Relaxed structures from a DFT study of the reaction Al(CH3)3* → Al(CH3)2* + CH3* on Al-terminated θ-CuAl2(001) precovered with 5.5 Cl per nm²

They can include metastable forms and reference structures, such as a clean host or a free molecule. Learned potentials proposed many of the starting structures, and made any amorphous part.

A slab (Al64Cl8Cu24), relaxed in rev-vdW-DF2 with the first 48 atoms held:
96
Lattice="12.0884 0 0 0 12.0884 0 0 0 25" pbc="T T F"
Al 3.979 0.957 6
Al 10.023 0.957 6
Al 0.957 2.065 6
Al 7.001 2.065 6
Al 5.088 3.979 6
Al 11.132 3.979 6
Al 2.065 5.088 6
Al 8.11 5.088 6
Al 3.979 7.001 6
Al 10.023 7.001 6
Al 0.957 8.11 6
Al 7.001 8.11 6
Al 5.088 10.023 6
Al 11.132 10.023 6
Al 2.065 11.132 6
Al 8.11 11.132 6
Cu 0 0 7.218
Cu 6.044 0 7.218
Cu 3.022 3.022 7.218
Cu 9.066 3.022 7.218
Cu 0 6.044 7.218
Cu 6.044 6.044 7.218
Cu 3.022 9.066 7.218
Cu 9.066 9.066 7.218
Al 2.065 0.957 8.435
Al 8.11 0.957 8.435
Al 5.088 2.065 8.435
Al 11.132 2.065 8.435
Al 0.957 3.979 8.435
Al 7.001 3.979 8.435
Al 3.979 5.088 8.435
Al 10.023 5.088 8.435
Al 2.065 7.001 8.435
Al 8.11 7.001 8.435
Al 5.088 8.11 8.435
Al 11.132 8.11 8.435
Al 0.957 10.023 8.435
Al 7.001 10.023 8.435
Al 3.979 11.132 8.435
Al 10.023 11.132 8.435
Cu 0 0 9.653
Cu 6.044 0 9.653
Cu 3.022 3.022 9.653
Cu 9.066 3.022 9.653
Cu 0 6.044 9.653
Cu 6.044 6.044 9.653
Cu 3.022 9.066 9.653
Cu 9.066 9.066 9.653
Al 0.888 2.108 10.717
Al 6.978 2.099 10.71
Al 5.13 9.989 10.7
Al 5.092 4.006 10.797
Al 2.075 5.085 10.807
Al 3.946 6.969 10.787
Al 0.966 8.075 10.822
Al 11.143 10.005 10.787
Al 3.953 0.93 10.852
Al 11.099 3.998 10.862
Al 8.114 5.096 10.855
Al 10.012 6.992 10.898
Al 7.056 8.113 10.888
Al 2.072 11.147 10.854
Al 8.132 11.165 10.909
Al 10.014 0.965 10.97
Cu 6.032 0.029 12.063
Cu 3.055 3.006 12.121
Cu 0.048 6.031 12.1
Cu 6.067 6.037 12.145
Cu 3.032 9.045 12.085
Cu 9.104 3.063 12.209
Cu 9.103 9.107 12.172
Cu 12.032 12.023 12.194
Al 5.267 2.3 12.977
Al 0.891 3.861 13.034
Al 5.143 8.175 13.006
Al 0.913 9.79 12.998
Al 1.96 1.029 13.052
Al 3.88 5.204 13.056
Al 7.8 1.278 13.236
Al 9.995 5.223 13.207
Al 4.369 10.775 13.221
Al 7.998 7.121 13.328
Al 11.127 1.988 13.445
Al 2.028 7.054 13.411
Al 11.103 7.889 13.38
Al 7.132 10.12 13.415
Al 7.197 4.198 13.515
Al 10.499 10.596 13.581
Cl 3.106 11.972 14.799
Cl 7.895 11.894 14.99
Cl 10.602 6.49 15.211
Cl 7.513 8.328 15.245
Cl 10.645 1.892 15.544
Cl 1.863 7.682 15.494
Cl 7.344 4.537 15.651
Cl 10.771 10.347 15.709
